Relaxed point defects in Si3Cd2Se8 (P-4)

Each is one defect in a periodic cell, named by the atoms that it adds and removes. Nearby atoms may have rearranged, and its site needn't be the most stable one. Unless it was free, the lattice is the bulk crystal's, which may come from another functional.

Al in place of one Si atom (AlCd8Se32Si11, charge +1), relaxed in r2SCAN:
52
Lattice="-11.979 0 0 0 -11.979 0 -5.9895 -5.9895 9.8187" pbc="T T T"
Se -10.534 -10.643 0.878
Se -1.434 -7.353 0.902
Se -4.634 -10.448 1.038
Se -4.633 -4.452 1.044
Se -7.339 -1.541 1.047
Se -7.348 -7.517 1.055
Se -10.629 -4.474 1.113
Se -1.357 -1.523 1.116
Al -11.956 -8.984 1.615
Si -5.988 -8.984 2.185
Si -11.979 -2.993 2.248
Si -5.982 -2.991 2.199
Se -4.528 -7.581 3.243
Se -10.506 -13.571 3.296
Se -4.546 -13.569 3.281
Se -7.444 -10.385 3.252
Se -13.448 -4.375 3.318
Se -7.417 -4.378 3.294
Se -12.813 -9.854 3.76
Se -11.121 -8.101 3.752
Cd -8.942 -14.959 4.887
Cd -3.037 -14.957 4.9
Cd -6.031 -12.024 4.859
Cd -5.951 -5.959 4.858
Cd -8.882 -9.103 4.968
Cd -3.09 -8.858 4.965
Cd -11.823 -12.157 5.08
Cd -12.146 -5.812 5.09
Se -4.348 -10.611 6.394
Se -7.625 -7.371 6.41
Se -13.574 -13.484 6.53
Se -7.589 -13.416 6.516
Se -4.396 -4.55 6.499
Se -10.369 -4.488 6.501
Se -10.363 -10.536 6.567
Se -13.598 -7.432 6.579
Si -14.941 -11.987 7.566
Si -8.951 -11.959 7.618
Si -15.017 -6.002 7.617
Si -9.017 -5.983 7.559
Se -7.493 -10.511 8.633
Se -16.489 -7.459 8.616
Se -7.509 -16.671 8.725
Se -16.46 -13.277 8.722
Se -13.509 -10.628 8.725
Se -10.459 -7.34 8.709
Se -13.531 -16.634 8.76
Se -10.43 -13.312 8.759
Si -6.011 -11.874 9.734
Si -5.983 -6.109 9.724
Si -11.975 -11.969 9.809
Si -11.981 -6 9.801

Al in place of one Si atom (AlCd8Se32Si11, charge +2, atomic moments summing to 0.6 μB), relaxed in r2SCAN:
52
Lattice="-11.979 0 0 0 -11.979 0 -5.9895 -5.9895 9.8187" pbc="T T T"
Se -10.522 -10.672 0.908
Se -1.433 -7.344 0.913
Se -4.632 -10.45 1.04
Se -4.628 -4.451 1.048
Se -7.353 -1.549 1.04
Se -7.343 -7.528 1.052
Se -10.626 -4.468 1.117
Se -1.36 -1.512 1.107
Al -11.942 -8.975 1.614
Si -5.98 -8.985 2.201
Si -11.984 -2.988 2.246
Si -5.986 -2.991 2.204
Se -4.517 -7.576 3.241
Se -10.516 -13.565 3.296
Se -4.551 -13.567 3.276
Se -7.439 -10.387 3.255
Se -13.46 -4.375 3.302
Se -7.426 -4.381 3.288
Se -12.797 -9.843 3.758
Se -11.105 -8.093 3.751
Cd -5.962 -5.966 4.847
Cd -8.95 -14.951 4.887
Cd -3.041 -14.951 4.899
Cd -6.032 -12.026 4.863
Cd -8.879 -9.105 4.977
Cd -3.084 -8.861 4.971
Cd -11.826 -12.154 5.083
Cd -12.134 -5.806 5.059
Se -4.348 -10.611 6.403
Se -7.623 -7.368 6.419
Se -13.573 -13.488 6.536
Se -7.581 -13.423 6.52
Se -4.408 -4.551 6.492
Se -10.38 -4.484 6.507
Se -10.366 -10.54 6.57
Se -13.586 -7.414 6.581
Si -14.941 -11.99 7.571
Si -8.948 -11.963 7.61
Si -15.041 -6.01 7.605
Si -9.019 -5.978 7.557
Se -7.489 -10.509 8.623
Se -16.491 -7.479 8.606
Se -7.502 -16.658 8.714
Se -16.466 -13.285 8.725
Se -13.508 -10.627 8.731
Se -10.466 -7.341 8.708
Se -13.561 -16.631 8.774
Se -10.416 -13.32 8.767
Si -6.005 -11.867 9.735
Si -5.984 -6.116 9.702
Si -11.965 -11.972 9.805
Si -11.981 -6.005 9.815

Al in place of one Si atom (AlCd16Se64Si23, charge -1), relaxed in r2SCAN:
104
Lattice="0 11.979 -9.8187 11.979 0 -9.8187 -11.979 0 -9.8187" pbc="T T T"
Se 1.405 10.343 -26.168
Cd 2.966 9 -24.565
Cd -0.001 5.982 -24.535
Se 1.607 7.429 -22.954
Se -1.604 10.546 -22.976
Se 4.371 10.539 -22.964
Si -2.995 5.996 -21.859
Si 2.995 5.997 -21.862
Si -8.972 11.903 -21.852
Si -2.988 11.978 -21.875
Se 1.543 4.651 -20.697
Se -1.533 7.349 -20.707
Se 4.453 7.347 -20.703
Se -4.434 10.635 -20.693
Se 1.529 10.634 -20.708
Se 7.504 10.67 -20.721
Si 0.002 6 -19.636
Si 5.986 5.995 -19.64
Se 1.421 1.616 -18.551
Se -1.323 4.475 -18.558
Se 4.637 4.452 -18.588
Se -4.639 7.526 -18.578
Se 1.349 7.549 -18.58
Se 7.335 7.537 -18.591
Se -7.339 10.438 -18.579
Se 10.548 10.371 -18.554
Se -1.35 10.451 -18.567
Se 4.628 10.452 -18.567
Si 0.076 3.013 -17.429
Si -5.989 8.986 -17.419
Si 0.002 8.995 -17.403
Si 5.985 8.989 -17.421
Se -1.417 1.646 -16.349
Se 4.541 1.625 -16.335
Se -4.553 4.385 -16.321
Se 1.454 4.44 -16.286
Se 7.428 4.401 -16.338
Se 10.516 7.546 -16.292
Se -7.433 7.606 -16.323
Se -1.446 7.615 -16.313
Se 4.547 7.592 -16.336
Se -4.555 10.373 -16.326
Se 1.432 10.38 -16.3
Se 7.432 10.368 -16.335
Cd -0.007 0.004 -14.787
Cd -2.978 2.989 -14.744
Cd 2.994 3.013 -14.731
Cd 8.968 3.005 -14.723
Cd -5.994 5.996 -14.735
Cd -0.008 6.006 -14.713
Cd 5.987 5.995 -14.733
Cd -2.99 9.012 -14.71
Cd 3.006 8.987 -14.72
Cd 8.977 8.975 -14.734
Se 1.6 1.432 -13.16
Se 7.538 1.459 -13.174
Se 4.44 10.527 -13.169
Se -4.374 1.441 -13.145
Se 10.365 4.55 -13.125
Se -7.599 4.558 -13.138
Se -1.612 4.553 -13.132
Se 4.395 4.553 -13.122
Se -4.385 7.428 -13.139
Se 1.613 7.433 -13.127
Se 7.583 7.431 -13.123
Se -1.642 10.574 -13.112
Si 2.985 0.004 -12.057
Si 8.968 0.086 -12.032
Si -3.001 5.988 -12.045
Si 2.994 5.99 -12.04
Se -7.508 1.317 -10.902
Se -1.531 1.347 -10.891
Se 4.428 1.353 -10.879
Se 10.365 1.432 -10.911
Se -4.46 4.642 -10.882
Se 1.533 4.632 -10.892
Se 7.532 4.645 -10.871
Se -1.546 7.334 -10.883
Se 4.446 7.341 -10.873
Se 1.61 10.557 -10.911
Si -5.983 -0.001 -9.813
Si -0.001 0.001 -9.818
Si 5.977 0.009 -9.818
Si -0.005 5.981 -9.826
Si 5.988 5.993 -9.82
Se -4.631 1.538 -8.75
Se 1.347 1.532 -8.751
Se 7.331 1.549 -8.763
Se -1.352 4.435 -8.766
Se 4.635 4.46 -8.759
Se 1.311 7.51 -8.743
Si -5.988 3.001 -7.602
Si -0.003 2.991 -7.587
Si 5.985 3.002 -7.599
Si -0.084 8.975 -7.613
Se -1.436 1.612 -6.482
Se 4.547 1.619 -6.507
Se 1.44 4.377 -6.498
Cd -6.008 0.002 -4.936
Cd -0.002 0.006 -4.86
Cd 6 0.008 -4.936
Cd 2.982 2.981 -4.893
Se 1.64 1.414 -3.295
Al -0.003 0.004 -0.004

Al in place of one Si atom (AlCd16Se64Si23, atomic moments summing to 0.6 μB), relaxed in r2SCAN:
104
Lattice="0 11.979 -9.8187 11.979 0 -9.8187 -11.979 0 -9.8187" pbc="T T T"
Se 1.39 10.35 -26.143
Cd 2.98 8.997 -24.557
Cd 0.004 5.971 -24.526
Se 1.611 7.427 -22.957
Se -1.602 10.535 -22.955
Se 4.38 10.543 -22.963
Si -2.996 5.986 -21.856
Si 3.004 5.992 -21.871
Si -8.949 11.892 -21.879
Si -2.984 11.976 -21.861
Se 1.54 4.642 -20.716
Se -1.534 7.337 -20.699
Se 4.46 7.341 -20.712
Se -4.438 10.625 -20.695
Se 1.541 10.63 -20.702
Se 7.538 10.662 -20.714
Si -5.986 5.992 -19.633
Si 0.009 5.994 -19.641
Si -5.979 11.975 -19.639
Se 4.641 4.447 -18.595
Se -1.318 4.456 -18.557
Se -4.637 7.524 -18.563
Se 1.357 7.534 -18.58
Se 7.345 7.532 -18.593
Se -7.33 10.446 -18.563
Se -1.345 10.448 -18.573
Se 4.648 10.447 -18.578
Se 1.434 1.614 -18.541
Se 10.564 10.374 -18.545
Si 0.086 3.025 -17.402
Si -5.984 8.982 -17.404
Si 0.005 8.987 -17.415
Si 5.995 8.981 -17.42
Se -1.377 1.635 -16.324
Se 4.545 1.616 -16.334
Se -4.542 4.386 -16.312
Se 1.462 4.445 -16.267
Se 7.432 4.398 -16.338
Se 10.525 7.539 -16.27
Se -7.43 7.601 -16.314
Se -1.435 7.609 -16.309
Se 4.554 7.583 -16.34
Se -4.542 10.371 -16.32
Se 1.448 10.367 -16.321
Se 7.444 10.361 -16.337
Cd -6.006 11.976 -14.759
Cd 0.004 0.001 -14.72
Cd -2.973 2.99 -14.74
Cd 3.011 3.006 -14.722
Cd 8.975 3.009 -14.734
Cd -5.989 5.993 -14.731
Cd -0.001 6.009 -14.704
Cd 5.991 5.988 -14.733
Cd -2.985 9.005 -14.71
Cd 3.007 8.969 -14.734
Cd 8.975 8.975 -14.72
Cd 0.003 11.975 -14.737
Se -4.363 1.43 -13.152
Se 7.545 1.451 -13.193
Se 4.452 10.519 -13.195
Se 1.618 1.441 -13.137
Se -7.592 4.549 -13.142
Se 10.37 4.542 -13.123
Se -1.602 4.552 -13.134
Se 4.4 4.555 -13.119
Se -4.379 7.431 -13.141
Se 1.615 7.436 -13.119
Se 7.586 7.421 -13.122
Se -1.62 10.589 -13.124
Si 8.966 0.081 -12.057
Si -2.997 5.99 -12.05
Si 3.001 0.003 -12.041
Si 3.001 5.992 -12.036
Se -7.523 1.318 -10.903
Se -1.527 1.351 -10.886
Se 4.452 1.356 -10.875
Se 10.379 1.429 -10.923
Se -4.455 4.641 -10.893
Se 1.538 4.641 -10.879
Se 7.535 4.637 -10.863
Se -1.533 7.339 -10.893
Se 4.449 7.344 -10.864
Se 1.62 10.547 -10.919
Si 0.006 0.002 -9.821
Si 5.995 0.01 -9.816
Si -5.987 5.991 -9.824
Si -0.002 5.987 -9.818
Se -4.638 1.536 -8.755
Se -1.353 4.448 -8.76
Se 1.352 1.534 -8.749
Se 7.344 1.541 -8.739
Se 4.644 4.461 -8.744
Se 1.325 7.525 -8.733
Si -5.988 3 -7.6
Si -0.002 2.993 -7.593
Si 5.993 3.004 -7.584
Si -0.076 8.959 -7.582
Se -1.441 1.609 -6.499
Se 4.555 1.614 -6.499
Se 1.439 4.369 -6.489
Cd 6.014 0 -4.942
Cd 2.988 2.978 -4.891
Se 1.636 1.378 -3.311
Al 0.013 0.003 -0.013
